Relaxed crystal structures

KCN (I4mm), relaxed in r2SCAN:
{"group": "I4mm", "cell": {"a": 4.363, "c": 7.008}, "sites": [["K", "2a", 0, 0, 0], ["C", "2a", 0, 0, 0.4247], ["N", "2a", 0, 0, 0.5916]]}

Cs2CN2 (C2/m), relaxed in r2SCAN:
{"group": "C2/m", "cell": {"a": 6.41, "b": 6.311, "c": 6.295, "beta": 108.09}, "sites": [["Cs", "4i", 0.6811, 0, 0.2907], ["C", "2a", 0, 0, 0], ["N", "4i", 0.1499, 0, 0.1801]]}

KCN (I4mm), relaxed in PBE0:
{"group": "I4mm", "cell": {"a": 4.432, "c": 6.995}, "sites": [["K", "2a", 0, 0, 0], ["C", "2a", 0, 0, 0.4242], ["N", "2a", 0, 0, 0.5909]]}

K2CN2 (C2/m), relaxed in PBE0:
{"group": "C2/m", "cell": {"a": 5.795, "b": 5.728, "c": 5.808, "beta": 109.11}, "sites": [["K", "4i", 0.6767, 0, 0.29], ["C", "2a", 0, 0, 0], ["N", "4i", 0.1568, 0, 0.2031]]}

CsC2N3 (Imm2), relaxed in r2SCAN:
{"group": "Imm2", "cell": {"a": 4.667, "b": 8.621, "c": 7.307}, "sites": [["Cs", "2a", 0, 0, 0], ["N", "2a", 0, 0, 0.4358], ["C", "4d", 0, 0.1323, 0.5199], ["N", "4d", 0, 0.2573, 0.5831]]}

CsC2N3 (Ima2), relaxed in r2SCAN:
{"group": "Ima2", "cell": {"a": 8.404, "b": 8.817, "c": 6.847}, "sites": [["Cs", "4a", 0, 0, 0], ["N", "4b", 0.25, 0.4993, 0.1155], ["C", "4b", 0.25, 0.6456, 0.1277], ["C", "4b", 0.25, 0.4207, 0.9553], ["N", "4b", 0.25, 0.7747, 0.1689], ["N", "4b", 0.25, 0.3385, 0.8208]]}

BeCN2 (P42/mmc), relaxed in r2SCAN:
{"group": "P4_2/mmc", "cell": {"a": 4.927, "c": 4.648}, "sites": [["Be", "2e", 0, 0, 0.25], ["C", "2d", 0.5, 0, 0], ["N", "4j", 0.2538, 0, 0]]}
